Relaxed point defects in Ta3B2 (P4/mbm)

Each is one defect in a periodic cell, named by the atoms that it adds and removes. Nearby atoms may have rearranged, and its site needn't be the most stable one. Unless it was free, the lattice is the bulk crystal's, which may come from another functional.

One interstitial B atom (B33Ta48), relaxed in r2SCAN with the lattice free:
81
Lattice="-6.1875 -6.1875 -6.6312 -6.1875 6.1875 -6.6311 6.1875 6.1875 -6.6311" pbc="T T T"
Ta -6.189 6.176 -19.872
B -6.867 3.741 -16.604
B -3.754 5.498 -16.604
Ta -6.189 6.176 -16.61
Ta -5.074 4.137 -14.975
Ta -4.15 7.292 -14.975
Ta -7.281 1.981 -14.934
Ta -1.994 5.084 -14.934
Ta -6.189 6.176 -13.599
B -8.59 0.657 -13.251
B -5.515 2.42 -13.277
Ta -9.274 3.09 -13.26
Ta -3.103 3.091 -13.26
B -6.868 3.742 -13.322
B -0.67 3.776 -13.251
B -3.755 5.497 -13.322
B -2.433 6.85 -13.277
Ta -3.104 9.263 -13.26
B -2.437 0.667 -13.246
B -0.68 9.928 -13.246
Ta -8.174 -1.115 -11.61
Ta -2.012 -1.11 -11.61
Ta -10.366 1.088 -11.61
Ta -4.204 1.093 -11.61
Ta -7.274 2.008 -11.61
Ta -1.101 1.999 -11.61
Ta -5.121 4.2 -11.61
Ta 1.102 4.191 -11.61
Ta -2.021 5.092 -11.61
B -6.189 6.176 -11.61
Ta -4.213 7.245 -11.61
Ta -1.106 8.161 -11.61
Ta 1.097 10.354 -11.61
B -3.789 -0.68 -9.968
Ta -6.189 -0.011 -9.957
B -8.59 0.657 -9.968
B -2.437 0.667 -9.973
B 0.676 2.424 -9.973
Ta -9.274 3.09 -9.959
Ta -3.103 3.091 -9.959
B -0.67 3.776 -9.968
Ta -0.002 6.176 -9.957
B 0.667 8.577 -9.968
Ta -3.104 9.263 -9.959
B -6.863 -2.442 -9.943
B -5.515 2.42 -9.943
B -6.868 3.742 -9.897
B -3.755 5.497 -9.897
B 2.43 5.502 -9.943
B -2.433 6.85 -9.943
Ta -6.189 6.176 -9.621
Ta -5.097 -2.004 -8.285
Ta -2.041 -1.127 -8.344
Ta -4.196 1.081 -8.303
Ta -7.281 1.981 -8.285
Ta -1.117 2.028 -8.344
Ta 1.09 4.184 -8.303
Ta -1.994 5.084 -8.285
Ta 1.991 7.268 -8.285
Ta -7.304 -4.159 -8.245
Ta -5.074 4.137 -8.245
Ta 4.146 5.061 -8.245
Ta -4.15 7.292 -8.245
B -2.436 0.668 -6.691
B 0.677 2.423 -6.691
B -5.511 -3.763 -6.615
B -3.758 -0.685 -6.646
Ta -6.189 -0.011 -6.632
B -5.521 2.389 -6.62
Ta -3.088 3.074 -6.629
B -0.676 3.745 -6.646
B -3.754 5.498 -6.615
B 2.399 5.508 -6.62
Ta -0.002 6.176 -6.632
Ta -1.978 -1.08 -4.979
Ta -4.17 1.073 -4.979
Ta -1.07 1.965 -4.979
Ta 1.083 4.157 -4.979
B -2.436 0.668 -3.266
B 0.677 2.423 -3.266
Ta -3.088 3.074 -3.328
